Relaxed crystal structures

KIr(SO4)2 (C2/m), relaxed in r2SCAN:
{"group": "C2/m", "cell": {"a": 8.008, "b": 5.186, "c": 7.905, "beta": 96.36}, "sites": [["K", "2a", 0, 0, 0], ["Ir", "2c", 0, 0, 0.5], ["S", "4i", 0.378, 0, 0.6976], ["O", "4i", 0.2555, 0, 0.5429], ["O", "4i", 0.3101, 0, 0.8594], ["O", "8j", 0.0113, 0.2661, 0.3094]]}

KAl(SO4)2 (P-3), relaxed in r2SCAN:
{"group": "P-3", "cell": {"a": 4.728, "c": 7.958}, "sites": [["K", "1a", 0, 0, 0], ["Al", "1b", 0, 0, 0.5], ["S", "2d", "1/3", "2/3", 0.2964], ["O", "2d", "1/3", "2/3", 0.1143], ["O", "6g", 0.2804, 0.3485, 0.3594]]}

NaAu(SO4)2 (P21/c), relaxed in r2SCAN:
{"group": "P2_1/n", "cell": {"a": 4.714, "b": 8.365, "c": 8.376, "beta": 96.04}, "sites": [["Au", "2a", 0, 0, 0], ["Na", "2c", 0, 0.5, 0], ["S", "4e", 0.5102, 0.2094, 0.1133], ["O", "4e", 0.8136, 0.2049, 0.0603], ["O", "4e", 0.33, 0.1405, 0.9649], ["O", "4e", 0.4476, 0.377, 0.1292], ["O", "4e", 0.4841, 0.1097, 0.2502]]}

LiIr(SO4)2 (C2/m), relaxed in PBEsol:
{"group": "C2/m", "cell": {"a": 7.936, "b": 5.163, "c": 6.614, "beta": 87.44}, "sites": [["Li", "2a", 0, 0, 0], ["Ir", "2c", 0, 0, 0.5], ["S", "4i", 0.3435, 0, 0.7292], ["O", "4i", 0.2524, 0, 0.5367], ["O", "4i", 0.2391, 0, 0.9131], ["O", "8j", 0.0418, 0.2633, 0.2716]]}

KBi(SO4)2 (P-3), relaxed in r2SCAN:
{"group": "P-3", "cell": {"a": 5.043, "c": 8.396}, "sites": [["K", "1a", 0, 0, 0], ["Bi", "1b", 0, 0, 0.5], ["S", "2d", "1/3", "2/3", 0.2593], ["O", "2d", "1/3", "2/3", 0.0868], ["O", "6g", 0.3245, 0.3847, 0.3218]]}

MgPd(SO4)2 (P21/c), relaxed in r2SCAN:
{"group": "P2_1/n", "cell": {"a": 4.746, "b": 7.541, "c": 7.861, "beta": 98.15}, "sites": [["Pd", "2a", 0, 0, 0], ["Mg", "2c", 0, 0.5, 0], ["S", "4e", 0.5108, 0.2261, 0.1142], ["O", "4e", 0.8076, 0.2442, 0.0638], ["O", "4e", 0.3406, 0.1392, 0.9624], ["O", "4e", 0.3945, 0.4036, 0.1335], ["O", "4e", 0.5212, 0.1177, 0.267]]}

LiAg(SO4)2 (P21/c), relaxed in r2SCAN:
{"group": "P2_1/n", "cell": {"a": 4.776, "b": 8.112, "c": 7.755, "beta": 96.95}, "sites": [["Ag", "2a", 0, 0, 0], ["Li", "2c", 0, 0.5, 0], ["S", "4e", 0.5131, 0.2101, 0.1295], ["O", "4e", 0.8092, 0.2123, 0.0746], ["O", "4e", 0.3348, 0.1417, 0.9692], ["O", "4e", 0.4378, 0.3806, 0.1546], ["O", "4e", 0.4938, 0.1017, 0.2747]]}
